Relaxed crystal structures

YbYI5 (R3m), relaxed in r2SCAN+rVV10:
{"group": "R3m", "cell": {"a": 4.947, "c": 41.877}, "sites": [["Yb", "3a", 0, 0, 0], ["Y", "3a", 0, 0, 0.1783], ["I", "3a", 0, 0, 0.1073], ["I", "3a", 0, 0, 0.2954], ["I", "3a", 0, 0, 0.5533], ["I", "3a", 0, 0, 0.701], ["I", "3a", 0, 0, 0.8258]]}

YbYI5 (C2/m), relaxed in r2SCAN+rVV10:
{"group": "C2/m", "cell": {"a": 7.551, "b": 21.696, "c": 6.972, "beta": 90.44}, "sites": [["Yb", "4g", 0, 0.1956, 0], ["Y", "4g", 0, 0.4028, 0], ["I", "4i", 0.3349, 0, 0.2502], ["I", "8j", 0.3383, 0.199, 0.2545], ["I", "8j", 0.3229, 0.3989, 0.2552]]}

YbYI5 (P-3), relaxed in r2SCAN+rVV10:
{"group": "P-3", "cell": {"a": 7.551, "c": 34.808}, "sites": [["Y", "2d", "1/3", "2/3", -0.0002], ["Y", "2c", 0, 0, 0.1987], ["Y", "2d", "2/3", "1/3", 0.1985], ["Yb", "2c", 0, 0, 0.3989], ["Yb", "2d", "1/3", "2/3", 0.3993], ["Yb", "2d", "2/3", "1/3", 0.3988], ["I", "6g", 0.3436, -0.001, 0.0501], ["I", "6g", 0.678, 0.0107, 0.1485], ["I", "6g", 0.3337, 0.01, 0.2486], ["I", "6g", 0.6656, -0.0012, 0.3471], ["I", "6g", 0.3334, 0.0007, 0.4509]]}

YbYI5 (P21/c), relaxed in r2SCAN+rVV10:
{"group": "P2_1/n", "cell": {"a": 18.982, "b": 7.482, "c": 8.219, "beta": 104.55}, "sites": [["Y", "4e", 0.1419, 0.265, 0.2937], ["Yb", "4e", 0.6432, 0.7587, 0.2934], ["I", "4e", 0.0031, 0.0695, 0.2519], ["I", "4e", 0.0986, 0.4022, -0.0536], ["I", "4e", 0.5959, -0.09, -0.0614], ["I", "4e", 0.2992, 0.4131, 0.3484], ["I", "4e", 0.8013, 0.907, 0.357]]}

YbYI5 (C2/m), relaxed in r2SCAN+rVV10:
{"group": "C2/m", "cell": {"a": 27.403, "b": 4.281, "c": 9.786, "beta": 110.63}, "sites": [["Yb", "4i", 0.3355, 0, 0.1347], ["Y", "4i", 0.8993, 0, 0.6665], ["I", "4i", 0.7594, 0, 0.1756], ["I", "4i", 0.8801, 0, 0.958], ["I", "4i", 0.9138, 0, 0.3713], ["I", "4i", 0.318, 0, 0.5523], ["I", "4i", 0.4813, 0, 0.7768]]}

YbYI5 (C2/m), relaxed in r2SCAN+rVV10:
{"group": "C2/m", "cell": {"a": 7.547, "b": 108.705, "c": 6.974, "beta": 89.98}, "sites": [["Y", "4g", 0.5, 0.0199, 0], ["Y", "4g", 0, 0.0395, 0], ["Y", "4g", 0, 0.0793, 0], ["Y", "4g", 0.5, 0.0989, 0], ["Y", "4g", 0.5, 0.1382, 0], ["Yb", "4g", 0, 0.158, 0], ["Yb", "4g", 0.5, 0.179, 0], ["Yb", "4g", 0, 0.1992, 0], ["Yb", "4g", 0.5, 0.2195, 0], ["Yb", "4g", 0, 0.2398, 0], ["I", "4i", 0.3419, 0, 0.2511], ["I", "8j", 0.8283, 0.0202, 0.2503], ["I", "8j", 0.3283, 0.0392, 0.2503], ["I", "8j", 0.842, 0.0594, 0.251], ["I", "8j", 0.3283, 0.0796, 0.2504], ["I", "8j", 0.8278, 0.0986, 0.2505], ["I", "8j", 0.3378, 0.1188, 0.2512], ["I", "8j", 0.8222, 0.1389, 0.2531], ["I", "8j", 0.3361, 0.1585, 0.2565], ["I", "8j", 0.8353, 0.1789, 0.2552], ["I", "8j", 0.3346, 0.1992, 0.2576], ["I", "8j", 0.8345, 0.2196, 0.2569], ["I", "8j", 0.3345, 0.2398, 0.2571]]}

YbYI5 (Cmcm), relaxed in r2SCAN+rVV10:
{"group": "Cmcm", "cell": {"a": 4.174, "b": 14.04, "c": 18.373}, "sites": [["Yb", "4a", 0, 0, 0], ["Y", "4c", 0, 0.4878, 0.25], ["I", "4c", 0, 0.8322, 0.25], ["I", "8f", 0, 0.099, 0.1512], ["I", "8f", 0, 0.3673, 0.0636]]}
